Relaxed structures from a DFT study of Sb substituting for Si at the (131) twin boundary in C54 TiSi2

They can include metastable forms and reference structures, such as a clean host or a free molecule. Learned potentials proposed many of the starting structures, and made any amorphous part.

A periodic cell (SbSi95Ti48), relaxed in r2SCAN with the first 24 atoms held:
144
Lattice="6.2638 7.4844 0 -3.5063 7.4844 0 0 0 27.4326" pbc="T T T"
Ti 1.402 2.964 0.413
Si 0.336 5.353 0.404
Si -0.906 8.06 0.448
Si 3.979 8.061 0.448
Ti 2.78 10.448 0.413
Si 1.715 12.837 0.404
Si 0.205 0.773 0.925
Si 1.583 8.257 0.925
Ti -2.142 5.871 0.962
Ti 2.743 5.87 0.962
Si -1.057 3.393 1.124
Si 0.322 10.877 1.124
Si 1.327 4.375 25.55
Ti 0.109 6.912 25.626
Ti 4.994 6.912 25.626
Si 2.706 11.86 25.55
Si -0.995 9.371 25.68
Si 3.89 9.371 25.68
Si -2.344 6.435 25.895
Si 2.541 6.435 25.895
Si 0.037 1.687 26.008
Si 1.417 9.171 26.008
Ti -1.098 4.062 26.09
Ti 0.281 11.545 26.09
Ti 0.244 6.97 2.617
Ti 5.13 6.971 2.619
Si 1.446 4.498 2.725
Si -0.929 9.428 2.659
Si 3.957 9.429 2.662
Si 2.826 11.984 2.727
Ti 0.144 2.373 3.227
Si -1.003 4.829 3.224
Si 3.882 4.83 3.221
Ti 1.522 9.858 3.225
Si -2.203 7.366 3.286
Si 2.681 7.366 3.286
Si 1.415 5.985 4.948
Ti 2.593 3.512 4.974
Si 0.261 8.515 4.994
Si 5.147 8.519 5
Ti 3.972 11 4.981
Si 2.795 13.477 4.953
Ti -1.028 6.38 5.524
Ti 3.855 6.382 5.523
Si -2.186 8.853 5.491
Si 2.7 8.854 5.492
Si 0.153 3.897 5.559
Si 1.53 11.384 5.552
Si -1.126 2.496 7.202
Ti -3.456 7.514 7.249
Ti 1.428 7.495 7.233
Si 0.251 9.981 7.182
Si -2.293 5.042 7.283
Si 2.586 5.034 7.274
Ti 1.315 2.892 7.821
Si 0.142 5.374 7.785
Si -1.011 7.906 7.834
Si 3.866 7.901 7.849
Ti 2.692 10.384 7.815
Si 1.518 12.872 7.764
Si 1.392 8.968 9.449
Si 0.02 1.546 9.547
Ti -1.124 4.03 9.514
Si 2.598 6.493 9.508
Si -2.282 6.558 9.514
Ti 0.244 11.508 9.479
Si 3.844 9.368 10.038
Si 2.731 11.997 10.019
Si 1.319 4.409 10.119
Ti 0.147 6.874 10.13
Si -1.053 9.366 10.06
Ti 5.027 6.893 10.152
Si 0.033 3.094 11.815
Sb 1.397 10.523 11.819
Ti 2.628 8.035 11.908
Ti -2.28 8.06 11.9
Si -1.141 5.605 11.954
Si 3.713 5.675 12.021
Si 5.072 8.539 12.207
Si 1.313 5.792 12.29
Si 0.138 8.263 12.3
Si 2.717 13.299 12.295
Ti 2.4 3.437 12.409
Ti 3.9 10.924 12.405
Si 1.047 2.125 14.143
Ti -0.017 4.528 14.133
Si -1.226 6.908 14.198
Si 3.67 6.929 14.205
Ti 1.367 12.028 14.172
Si 2.485 9.601 14.269
Si 1.18 6.71 14.671
Ti 0.037 9.112 14.697
Ti 4.928 9.103 14.718
Si 2.561 14.208 14.659
Si 2.441 4.099 14.865
Si 3.833 11.601 14.859
Si -1.184 5.539 16.422
Si 3.695 5.543 16.409
Ti -2.363 8.004 16.359
Ti 2.521 7.992 16.381
Si -0.059 2.995 16.469
Si 1.316 10.475 16.491
Ti 1.246 5.113 16.978
Si 0.082 7.608 17.029
Si 4.973 7.606 17.037
Si -1.118 10.145 16.965
Si 3.769 10.145 16.972
Ti 2.627 12.602 16.971
Si -0.032 1.503 18.703
Ti -1.208 3.976 18.725
Si -2.386 6.457 18.749
Si 1.347 8.983 18.705
Ti 0.168 11.457 18.724
Si 2.5 6.455 18.753
Si 0.063 6.123 19.239
Si 4.948 6.12 19.239
Si 1.233 3.59 19.304
Ti -1.095 8.594 19.269
Ti 3.792 8.593 19.27
Si 2.612 11.074 19.306
Si 2.508 4.991 20.946
Si 3.887 12.478 20.944
Ti 1.33 7.462 20.997
Ti 6.215 7.463 20.995
Si 0.166 9.936 21.028
Si 5.053 9.937 21.027
Si 1.236 2.107 21.528
Si 2.614 9.592 21.526
Ti 0.068 4.594 21.558
Si -1.111 7.071 21.594
Si 3.775 7.07 21.593
Ti 1.447 12.077 21.559
Ti 2.505 3.46 23.252
Si 1.353 5.947 23.286
Si 0.158 8.464 23.256
Si 5.043 8.464 23.255
Ti 3.884 10.944 23.252
Si 2.732 13.432 23.285
Si 0.059 3.072 23.841
Si -1.079 5.589 23.777
Si 3.806 5.589 23.778
Si 1.438 10.557 23.841
Ti -2.278 8.086 23.872
Ti 2.607 8.086 23.871

A periodic cell (SbSi95Ti48), relaxed in r2SCAN with the first 24 atoms held:
144
Lattice="6.2638 7.4844 0 -3.5063 7.4844 0 0 0 27.4326" pbc="T T T"
Ti 1.402 2.964 0.413
Si 0.336 5.353 0.404
Si -0.906 8.06 0.448
Si 3.979 8.061 0.448
Ti 2.78 10.448 0.413
Si 1.715 12.837 0.404
Si 0.205 0.773 0.925
Si 1.583 8.257 0.925
Ti -2.142 5.871 0.962
Ti 2.743 5.87 0.962
Si -1.057 3.393 1.124
Si 0.322 10.877 1.124
Si 1.327 4.375 25.55
Ti 0.109 6.912 25.626
Ti 4.994 6.912 25.626
Si 2.706 11.86 25.55
Si -0.995 9.371 25.68
Si 3.89 9.371 25.68
Si -2.344 6.435 25.895
Si 2.541 6.435 25.895
Si 0.037 1.687 26.008
Si 1.417 9.171 26.008
Ti -1.098 4.062 26.09
Ti 0.281 11.545 26.09
Ti 0.253 6.972 2.616
Ti 5.138 6.973 2.616
Si 1.455 4.501 2.724
Si -0.92 9.432 2.659
Si 3.964 9.431 2.659
Si 2.833 11.986 2.724
Ti 0.153 2.377 3.216
Si -0.993 4.833 3.215
Si 3.892 4.834 3.216
Ti 1.532 9.862 3.218
Si -2.194 7.369 3.277
Si 2.691 7.369 3.279
Si 1.436 5.997 4.947
Si 2.813 13.481 4.945
Ti 2.611 3.521 4.97
Si 0.282 8.522 4.989
Si 5.165 8.523 4.988
Ti 3.988 11.005 4.969
Si 0.169 3.907 5.538
Ti -1.009 6.388 5.506
Ti 3.877 6.389 5.511
Si -2.165 8.86 5.475
Si 2.721 8.861 5.482
Si 1.548 11.393 5.543
Si -1.1 2.509 7.184
Ti -3.431 7.521 7.227
Ti 1.458 7.517 7.232
Si 0.282 9.992 7.184
Si 2.622 5.05 7.269
Si -2.265 5.051 7.263
Ti 1.341 2.911 7.783
Si 0.176 5.391 7.755
Si -0.988 7.905 7.808
Si 3.897 7.913 7.826
Ti 2.724 10.397 7.793
Si 1.552 12.884 7.767
Si 0.045 1.567 9.499
Ti -1.089 4.051 9.481
Si -2.258 6.532 9.48
Si 2.638 6.516 9.487
Si 1.445 9.039 9.491
Ti 0.288 11.525 9.487
Si -1.041 9.416 9.969
Si 3.886 9.43 10.027
Si 1.355 4.432 10.084
Ti 0.182 6.887 10.112
Si 2.749 11.939 10.056
Ti 5.069 6.92 10.161
Si 1.471 10.757 11.736
Si 0.076 3.125 11.761
Ti -2.235 8.033 11.78
Ti 2.808 8.034 11.805
Si -1.116 5.571 11.935
Si 3.783 5.603 11.969
Si 5.183 8.577 12.241
Si 1.382 5.766 12.31
Sb 0.308 8.498 12.348
Si 2.746 13.291 12.321
Ti 2.488 3.434 12.38
Ti 3.873 10.895 12.384
Si 0.983 2.05 14.071
Ti -0.042 4.493 14.122
Si 2.379 9.562 14.128
Ti 1.336 11.982 14.134
Si -1.318 6.877 14.206
Si 3.595 6.907 14.159
Ti 4.844 9.076 14.743
Si 2.49 14.169 14.712
Si 1.114 6.638 14.771
Si 2.403 4.026 14.876
Ti -0.044 9.073 14.878
Si 3.789 11.546 14.861
Si -1.223 5.504 16.417
Si 3.651 5.523 16.386
Ti -2.405 7.981 16.381
Ti 2.472 7.986 16.376
Si -0.099 2.967 16.467
Si 1.287 10.47 16.509
Ti 1.207 5.086 16.995
Si 4.924 7.584 17.049
Si -1.166 10.133 17.01
Si 3.732 10.13 16.977
Ti 2.588 12.587 16.981
Si 0.043 7.562 17.091
Si -0.058 1.488 18.708
Ti -1.237 3.957 18.732
Si 1.316 8.973 18.724
Ti 0.141 11.45 18.741
Si -2.411 6.439 18.756
Si 2.473 6.442 18.756
Si 4.923 6.112 19.247
Si 1.203 3.575 19.323
Si 0.036 6.1 19.265
Ti -1.122 8.575 19.295
Ti 3.764 8.581 19.282
Si 2.586 11.068 19.314
Si 2.488 4.985 20.955
Ti 1.314 7.452 21.007
Ti 6.199 7.453 21.002
Si 0.151 9.926 21.038
Si 5.035 9.925 21.033
Si 3.869 12.466 20.952
Si 1.219 2.097 21.541
Si 2.598 9.583 21.538
Ti 0.05 4.581 21.574
Si -1.127 7.06 21.606
Si 3.759 7.063 21.6
Ti 1.429 12.069 21.567
Ti 2.496 3.455 23.259
Si 1.344 5.942 23.292
Si 0.149 8.457 23.263
Si 5.034 8.457 23.261
Ti 3.875 10.939 23.257
Si 2.722 13.426 23.289
Si 0.05 3.068 23.847
Si -1.087 5.584 23.784
Si 3.798 5.585 23.782
Si 1.43 10.553 23.846
Ti -2.288 8.081 23.877
Ti 2.598 8.082 23.876

A periodic cell (SbSi95Ti48), relaxed in r2SCAN with the first 24 atoms held:
144
Lattice="6.2638 7.4844 0 -3.5063 7.4844 0 0 0 27.4326" pbc="T T T"
Ti 1.402 2.964 0.413
Si 0.336 5.353 0.404
Si -0.906 8.06 0.448
Si 3.979 8.061 0.448
Ti 2.78 10.448 0.413
Si 1.715 12.837 0.404
Si 0.205 0.773 0.925
Si 1.583 8.257 0.925
Ti -2.142 5.871 0.962
Ti 2.743 5.87 0.962
Si -1.057 3.393 1.124
Si 0.322 10.877 1.124
Si 1.327 4.375 25.55
Ti 0.109 6.912 25.626
Ti 4.994 6.912 25.626
Si 2.706 11.86 25.55
Si -0.995 9.371 25.68
Si 3.89 9.371 25.68
Si -2.344 6.435 25.895
Si 2.541 6.435 25.895
Si 0.037 1.687 26.008
Si 1.417 9.171 26.008
Ti -1.098 4.062 26.09
Ti 0.281 11.545 26.09
Ti 0.251 6.971 2.617
Ti 5.135 6.971 2.615
Si 1.453 4.499 2.725
Si -0.922 9.43 2.66
Si 3.962 9.429 2.659
Si 2.831 11.984 2.723
Ti 0.15 2.374 3.218
Si -0.996 4.831 3.216
Si 3.888 4.831 3.22
Ti 1.529 9.859 3.221
Si -2.198 7.366 3.279
Si 2.688 7.367 3.283
Si 2.805 13.475 4.946
Ti 2.605 3.516 4.975
Si 1.43 5.992 4.95
Si 0.277 8.518 4.994
Si 5.159 8.519 4.989
Ti 3.982 11 4.969
Si 0.161 3.901 5.54
Ti -1.016 6.381 5.506
Ti 3.87 6.385 5.518
Si -2.17 8.852 5.476
Si 2.714 8.857 5.488
Si 1.542 11.387 5.551
Si -1.11 2.497 7.184
Ti -3.44 7.512 7.229
Ti 1.45 7.514 7.24
Si 0.276 9.985 7.194
Si -2.277 5.041 7.261
Si 2.611 5.045 7.276
Ti 1.333 2.9 7.781
Si 0.162 5.388 7.759
Si -1 7.898 7.814
Si 3.891 7.907 7.841
Ti 2.715 10.386 7.807
Si 1.544 12.872 7.779
Si 0.049 1.55 9.503
Ti -1.116 4.03 9.474
Si -2.271 6.505 9.476
Si 2.625 6.521 9.504
Si 1.441 9.029 9.529
Ti 0.272 11.52 9.498
Si -1.008 9.387 9.982
Si 3.871 9.392 10.05
Si 1.331 4.421 10.057
Ti 0.166 6.898 10.12
Ti 5.062 6.905 10.147
Si 2.72 11.906 10.1
Si 0.045 3.112 11.729
Ti -2.183 8.042 11.765
Si 1.449 10.599 11.793
Si -1.129 5.585 11.907
Si 3.772 5.581 11.932
Ti 2.693 8.051 11.882
Si 1.337 5.8 12.235
Si 0.256 8.543 12.174
Si 5.165 8.543 12.246
Ti 2.475 3.386 12.255
Si 2.741 13.31 12.292
Ti 3.866 10.901 12.376
Si 0.923 1.943 13.973
Ti -0.095 4.507 14.073
Si -1.305 6.91 14.116
Si 2.373 9.584 14.1
Ti 1.415 12.014 14.104
Si 3.64 6.908 14.165
Si 1.111 6.758 14.603
Ti -0.029 9.056 14.709
Ti 4.831 9.089 14.746
Si 2.517 14.181 14.711
Sb 2.42 4.109 14.797
Si 3.798 11.538 14.86
Si -1.211 5.538 16.367
Ti -2.388 7.994 16.356
Ti 2.487 7.99 16.358
Si -0.096 2.976 16.472
Si 1.303 10.443 16.481
Si 3.706 5.617 16.559
Ti 1.21 5.115 17.013
Si 0.055 7.581 17.042
Si 4.957 7.652 17.045
Si 3.736 10.136 16.976
Ti 2.607 12.589 16.971
Si -1.144 10.074 17.065
Si -0.044 1.502 18.719
Ti -1.225 3.969 18.72
Si -2.405 6.447 18.741
Si 1.328 8.976 18.705
Ti 0.15 11.451 18.732
Si 2.469 6.456 18.785
Si 4.93 6.116 19.248
Si 1.213 3.586 19.33
Si 0.036 6.115 19.255
Ti -1.112 8.574 19.295
Ti 3.775 8.588 19.285
Si 2.596 11.066 19.309
Si 3.876 12.474 20.944
Si 2.496 4.989 20.957
Ti 1.318 7.46 21.004
Ti 6.204 7.46 20.997
Si 0.156 9.933 21.035
Si 5.04 9.935 21.033
Si 1.224 2.103 21.54
Si 2.605 9.589 21.533
Ti 0.056 4.589 21.569
Si -1.123 7.065 21.604
Si 3.765 7.069 21.604
Ti 1.437 12.074 21.564
Ti 2.499 3.458 23.258
Si 1.347 5.944 23.292
Si 0.152 8.46 23.263
Si 5.038 8.461 23.261
Ti 3.878 10.943 23.255
Si 2.726 13.43 23.287
Si 0.053 3.071 23.846
Si -1.084 5.587 23.783
Si 3.802 5.587 23.782
Si 1.433 10.556 23.843
Ti -2.284 8.083 23.877
Ti 2.601 8.084 23.875

A periodic cell (SbSi95Ti48), relaxed in r2SCAN with the first 24 atoms held:
144
Lattice="6.2638 7.4844 0 -3.5063 7.4844 0 0 0 27.4326" pbc="T T T"
Ti 1.402 2.964 0.413
Si 0.336 5.353 0.404
Si -0.906 8.06 0.448
Si 3.979 8.061 0.448
Ti 2.78 10.448 0.413
Si 1.715 12.837 0.404
Si 0.205 0.773 0.925
Si 1.583 8.257 0.925
Ti -2.142 5.871 0.962
Ti 2.743 5.87 0.962
Si -1.057 3.393 1.124
Si 0.322 10.877 1.124
Si 1.327 4.375 25.55
Ti 0.109 6.912 25.626
Ti 4.994 6.912 25.626
Si 2.706 11.86 25.55
Si -0.995 9.371 25.68
Si 3.89 9.371 25.68
Si -2.344 6.435 25.895
Si 2.541 6.435 25.895
Si 0.037 1.687 26.008
Si 1.417 9.171 26.008
Ti -1.098 4.062 26.09
Ti 0.281 11.545 26.09
Ti 0.248 6.973 2.618
Ti 5.133 6.973 2.62
Si 1.449 4.5 2.725
Si -0.926 9.43 2.66
Si 3.96 9.431 2.662
Si 2.828 11.986 2.727
Ti 0.147 2.375 3.225
Si -1 4.832 3.221
Si 3.885 4.832 3.221
Ti 1.525 9.86 3.223
Si -2.2 7.368 3.287
Si 2.685 7.368 3.284
Ti 2.599 3.516 4.975
Si 1.423 5.993 4.951
Si 0.268 8.519 4.994
Si 5.153 8.523 4.998
Ti 3.978 11.004 4.977
Si 2.802 13.478 4.956
Si 0.159 3.904 5.548
Ti -1.02 6.384 5.521
Ti 3.865 6.386 5.518
Si -2.178 8.855 5.491
Si 2.706 8.86 5.486
Si 1.536 11.387 5.551
Si -1.115 2.516 7.196
Ti 1.436 7.517 7.239
Si 0.264 9.983 7.193
Si -2.283 5.044 7.281
Si 2.602 5.038 7.266
Ti -3.449 7.519 7.251
Ti 1.328 2.904 7.808
Si 0.153 5.384 7.777
Si -1.006 7.907 7.843
Si 3.882 7.933 7.824
Ti 2.701 10.392 7.815
Si 1.535 12.87 7.776
Si 2.592 6.53 9.416
Si 0.042 1.569 9.532
Ti -1.122 4.036 9.507
Si -2.273 6.508 9.505
Si 1.412 9.032 9.536
Ti 0.26 11.503 9.49
Si -1.032 9.383 10.041
Si 3.846 9.388 10.042
Si 1.325 4.417 10.106
Ti 0.156 6.888 10.132
Ti 5.073 6.929 10.092
Si 2.705 11.899 10.13
Si 0.04 3.113 11.808
Si 1.446 10.48 11.84
Si -1.123 5.559 11.901
Sb 3.763 5.591 11.943
Ti -2.239 8.064 11.872
Ti 2.63 8.092 11.912
Si 0.191 8.479 12.211
Si 5.106 8.57 12.19
Si 1.216 5.832 12.317
Ti 2.441 3.362 12.391
Ti 3.852 10.904 12.382
Si 2.852 13.304 12.388
Si 1.023 2.093 14.128
Ti -0.027 4.511 14.134
Si -1.247 6.91 14.177
Si 2.424 9.589 14.158
Ti 1.379 11.985 14.18
Si 3.634 6.958 14.302
Si 1.157 6.699 14.692
Ti 0.008 9.092 14.704
Ti 4.897 9.096 14.716
Si 2.533 14.183 14.713
Si 2.43 4.072 14.856
Si 3.822 11.548 14.866
Si -1.204 5.534 16.398
Si 3.677 5.515 16.427
Ti -2.379 7.993 16.368
Ti 2.496 7.991 16.398
Si -0.068 2.979 16.469
Si 1.306 10.453 16.483
Ti 1.228 5.103 16.974
Si 0.061 7.594 17.039
Si 4.954 7.597 17.047
Si -1.129 10.134 16.967
Si 3.758 10.132 16.972
Ti 2.611 12.586 16.97
Si -0.043 1.494 18.704
Ti -1.219 3.966 18.723
Si -2.397 6.447 18.746
Si 1.334 8.974 18.708
Ti 0.157 11.445 18.728
Si 2.487 6.442 18.756
Si 0.05 6.112 19.243
Si 4.936 6.107 19.245
Si 1.221 3.581 19.304
Ti -1.107 8.584 19.274
Ti 3.78 8.583 19.273
Si 2.601 11.065 19.305
Si 2.5 4.983 20.947
Si 3.879 12.47 20.943
Ti 1.323 7.455 20.998
Ti 6.208 7.456 20.995
Si 0.159 9.928 21.03
Si 5.044 9.93 21.026
Si 1.228 2.101 21.53
Si 2.608 9.584 21.529
Ti 0.06 4.586 21.56
Si -1.118 7.064 21.595
Si 3.768 7.063 21.596
Ti 1.44 12.07 21.561
Ti 2.501 3.456 23.253
Si 1.349 5.943 23.286
Si 0.155 8.459 23.256
Si 5.04 8.46 23.255
Ti 3.88 10.941 23.252
Si 2.728 13.428 23.285
Si 0.056 3.07 23.842
Si -1.082 5.586 23.779
Si 3.803 5.585 23.779
Si 1.435 10.554 23.842
Ti -2.282 8.083 23.873
Ti 2.603 8.083 23.872

A slab (SbSi95Ti48), relaxed in r2SCAN with the first 24 atoms held:
144
Lattice="6.2638 7.4844 0 -3.5063 7.4844 0 0 0 38.73" pbc="T T F"
Si 1.315 4.378 17.936
Si 2.694 11.862 17.936
Ti 0.093 6.913 18.009
Ti 4.978 6.913 18.009
Si -1.007 9.375 18.069
Si 3.877 9.375 18.069
Si -2.359 6.437 18.291
Si 2.526 6.437 18.291
Si 0.026 1.689 18.4
Si 1.405 9.173 18.4
Ti -1.11 4.064 18.481
Ti 0.269 11.548 18.481
Ti 1.395 2.971 20.236
Si 0.334 5.364 20.227
Ti 2.774 10.455 20.236
Si 1.713 12.848 20.227
Si -0.907 8.068 20.274
Si 3.978 8.069 20.274
Si 0.205 0.783 20.758
Ti -2.143 5.876 20.789
Ti 2.742 5.876 20.789
Si 1.584 8.267 20.758
Si -1.062 3.403 20.951
Si 0.317 10.887 20.951
Sb 3.676 6.979 5.905
Si 1.095 1.923 6.521
Ti -0.032 4.439 6.539
Si -1.282 7.007 6.509
Ti 1.356 11.93 6.549
Si 2.437 9.603 6.621
Si 2.611 14.153 7.028
Si 2.398 4.013 7.081
Si 1.09 6.63 7.056
Ti 0.044 9.118 7.111
Ti 4.947 9.163 7.128
Si 3.797 11.557 7.094
Si 3.659 5.517 8.711
Si -1.212 5.557 8.716
Ti 2.477 7.974 8.702
Si -0.032 2.972 8.834
Ti -2.41 7.977 8.802
Si 1.335 10.452 8.844
Ti 1.222 5.123 9.314
Si -1.116 10.136 9.298
Si 3.768 10.139 9.301
Ti 2.593 12.617 9.309
Si 0.046 7.603 9.395
Si 4.909 7.591 9.368
Si -0.067 1.49 11.055
Ti -1.227 3.972 11.08
Si -2.405 6.448 11.104
Si 2.48 6.462 11.089
Si 1.319 8.985 11.059
Ti 0.152 11.459 11.073
Si 0.042 6.115 11.611
Si 4.925 6.127 11.595
Ti -1.121 8.587 11.648
Si 1.216 3.587 11.663
Ti 3.763 8.591 11.65
Si 2.595 11.075 11.661
Si 2.491 4.991 13.305
Si 3.87 12.473 13.315
Ti 1.315 7.461 13.363
Ti 6.197 7.46 13.362
Si 0.149 9.937 13.392
Si 5.034 9.934 13.399
Si 1.216 2.107 13.899
Ti 0.052 4.591 13.931
Si 2.595 9.595 13.899
Ti 1.429 12.077 13.93
Si -1.127 7.069 13.968
Si 3.758 7.068 13.967
Ti 2.49 3.462 15.625
Si 0.142 8.467 15.633
Si 5.028 8.466 15.633
Ti 3.868 10.945 15.628
Si 1.339 5.949 15.658
Si 2.717 13.432 15.659
Si 0.044 3.075 16.224
Si -1.095 5.59 16.16
Si 3.789 5.59 16.161
Si 1.422 10.56 16.224
Ti -2.293 8.087 16.256
Ti 2.591 8.087 16.254
Ti 0.247 6.984 22.455
Ti 5.132 6.984 22.455
Si -0.931 9.443 22.499
Si 3.954 9.444 22.5
Si 1.446 4.513 22.565
Si 2.825 11.997 22.565
Ti 0.142 2.384 23.061
Si -1.002 4.841 23.061
Si 3.883 4.841 23.062
Si -2.202 7.376 23.122
Si 2.683 7.376 23.122
Ti 1.52 9.868 23.061
Ti 2.594 3.526 24.824
Si 1.421 5.994 24.792
Si 0.266 8.53 24.841
Si 5.151 8.53 24.842
Ti 3.973 11.01 24.824
Si 2.8 13.479 24.792
Si -2.18 8.864 25.339
Si 2.705 8.864 25.339
Si 0.153 3.91 25.411
Ti -1.021 6.394 25.376
Ti 3.864 6.394 25.376
Si 1.532 11.395 25.411
Si -1.115 2.518 27.072
Si -2.292 5.047 27.125
Si 2.593 5.047 27.125
Ti -3.456 7.523 27.082
Ti 1.429 7.523 27.082
Si 0.263 10.002 27.072
Si 0.149 5.389 27.642
Si 1.528 12.873 27.642
Ti 1.329 2.906 27.659
Si -1.016 7.915 27.688
Si 3.869 7.915 27.688
Ti 2.708 10.39 27.659
Si 0.066 1.583 29.441
Ti -1.115 4.066 29.435
Si -2.294 6.534 29.37
Si 2.591 6.534 29.37
Si 1.445 9.068 29.441
Ti 0.264 11.55 29.435
Ti 0.145 6.908 29.939
Ti 5.03 6.908 29.939
Si -0.978 9.385 29.92
Si 3.906 9.385 29.919
Si 1.332 4.484 30.039
Si 2.711 11.968 30.039
Si 0.066 2.947 31.632
Ti -2.278 8.081 31.645
Ti 2.607 8.082 31.645
Si 1.445 10.431 31.632
Si -1.157 5.635 31.717
Si 3.728 5.635 31.717
Ti 2.522 3.412 32.198
Si 1.286 5.927 32.205
Si 0.142 8.35 32.237
Si 5.027 8.349 32.237
Ti 3.901 10.896 32.197
Si 2.664 13.412 32.204

A slab (SbSi95Ti48), relaxed in r2SCAN with the first 24 atoms held:
144
Lattice="6.2638 7.4844 0 -3.5063 7.4844 0 0 0 38.73" pbc="T T F"
Si 1.315 4.378 17.936
Si 2.694 11.862 17.936
Ti 0.093 6.913 18.009
Ti 4.978 6.913 18.009
Si -1.007 9.375 18.069
Si 3.877 9.375 18.069
Si -2.359 6.437 18.291
Si 2.526 6.437 18.291
Si 0.026 1.689 18.4
Si 1.405 9.173 18.4
Ti -1.11 4.064 18.481
Ti 0.269 11.548 18.481
Ti 1.395 2.971 20.236
Si 0.334 5.364 20.227
Ti 2.774 10.455 20.236
Si 1.713 12.848 20.227
Si -0.907 8.068 20.274
Si 3.978 8.069 20.274
Si 0.205 0.783 20.758
Ti -2.143 5.876 20.789
Ti 2.742 5.876 20.789
Si 1.584 8.267 20.758
Si -1.062 3.403 20.951
Si 0.317 10.887 20.951
Si 1.095 1.936 6.495
Ti -0.032 4.476 6.538
Si -1.265 6.99 6.533
Si 3.619 6.99 6.533
Si 2.473 9.42 6.495
Ti 1.346 11.96 6.539
Si 1.174 6.692 7.026
Si 2.553 14.176 7.026
Si 2.396 4.012 7.105
Ti 0.055 9.142 7.096
Ti 4.94 9.142 7.096
Si 3.774 11.496 7.105
Si -1.222 5.549 8.695
Si 3.663 5.549 8.695
Si -0.025 2.968 8.813
Ti -2.408 7.976 8.791
Ti 2.477 7.976 8.791
Si 1.354 10.453 8.813
Ti 1.217 5.13 9.306
Si -1.106 10.135 9.293
Si 3.779 10.135 9.293
Ti 2.595 12.615 9.306
Si 0.039 7.598 9.369
Si 4.924 7.598 9.369
Si -0.062 1.495 11.052
Ti -1.226 3.974 11.074
Si -2.402 6.454 11.096
Si 2.482 6.454 11.096
Si 1.317 8.98 11.052
Ti 0.153 11.458 11.074
Si 0.043 6.115 11.611
Si 4.928 6.115 11.611
Ti -1.121 8.592 11.649
Ti 3.764 8.592 11.649
Si 1.216 3.589 11.653
Si 2.595 11.073 11.653
Si 2.491 4.988 13.308
Si 3.869 12.472 13.308
Ti 1.315 7.462 13.361
Ti 6.2 7.462 13.361
Si 0.15 9.936 13.395
Si 5.035 9.936 13.394
Si 1.217 2.11 13.899
Ti 0.051 4.591 13.931
Si 2.596 9.595 13.899
Ti 1.43 12.076 13.931
Si -1.127 7.067 13.966
Si 3.758 7.067 13.966
Ti 2.491 3.461 15.626
Si 0.143 8.468 15.632
Si 5.028 8.467 15.631
Ti 3.869 10.945 15.626
Si 1.339 5.949 15.658
Si 2.718 13.434 15.658
Si 0.044 3.076 16.224
Si -1.095 5.59 16.16
Si 3.79 5.591 16.16
Si 1.423 10.56 16.224
Ti -2.293 8.087 16.256
Ti 2.592 8.088 16.256
Ti 0.247 6.984 22.455
Ti 5.132 6.983 22.454
Si -0.931 9.444 22.501
Si 3.955 9.443 22.498
Si 1.446 4.513 22.566
Si 2.826 11.996 22.565
Ti 0.142 2.385 23.062
Si -1.001 4.843 23.063
Si 3.883 4.841 23.062
Si -2.202 7.377 23.122
Si 2.684 7.376 23.123
Ti 1.521 9.868 23.062
Ti 2.594 3.526 24.823
Si 1.421 5.996 24.793
Si 0.268 8.53 24.842
Si 5.152 8.528 24.841
Ti 3.973 11.011 24.823
Si 2.8 13.479 24.79
Si -2.178 8.864 25.341
Si 2.707 8.864 25.339
Si 0.152 3.912 25.413
Ti -1.022 6.396 25.377
Ti 3.863 6.393 25.372
Si 1.532 11.395 25.412
Si -1.119 2.513 27.067
Si -2.292 5.046 27.128
Si 2.59 5.05 27.122
Ti -3.452 7.518 27.081
Ti 1.431 7.524 27.084
Si 0.262 9.996 27.078
Si 0.147 5.4 27.647
Si 1.528 12.871 27.635
Ti 1.327 2.903 27.66
Si -1.01 7.91 27.69
Si 3.87 7.908 27.684
Ti 2.704 10.388 27.665
Si 0.053 1.572 29.421
Ti -1.123 4.05 29.407
Si -2.28 6.533 29.367
Si 2.582 6.537 29.362
Ti 0.263 11.55 29.429
Si 1.439 9.077 29.456
Ti 5.035 6.904 29.934
Si -1.02 9.402 29.909
Si 3.902 9.384 29.921
Si 1.322 4.459 29.97
Si 2.724 11.973 30.026
Ti 0.141 6.939 30.05
Si 0.05 2.934 31.606
Ti -2.308 8.054 31.636
Ti 2.612 8.065 31.636
Si 1.453 10.476 31.602
Si -1.206 5.585 31.714
Si 3.764 5.644 31.721
Si 1.32 5.747 32.097
Ti 2.496 3.447 32.174
Si 5.017 8.339 32.229
Ti 3.893 10.873 32.207
Si 2.649 13.389 32.215
Sb 0.129 8.326 32.838
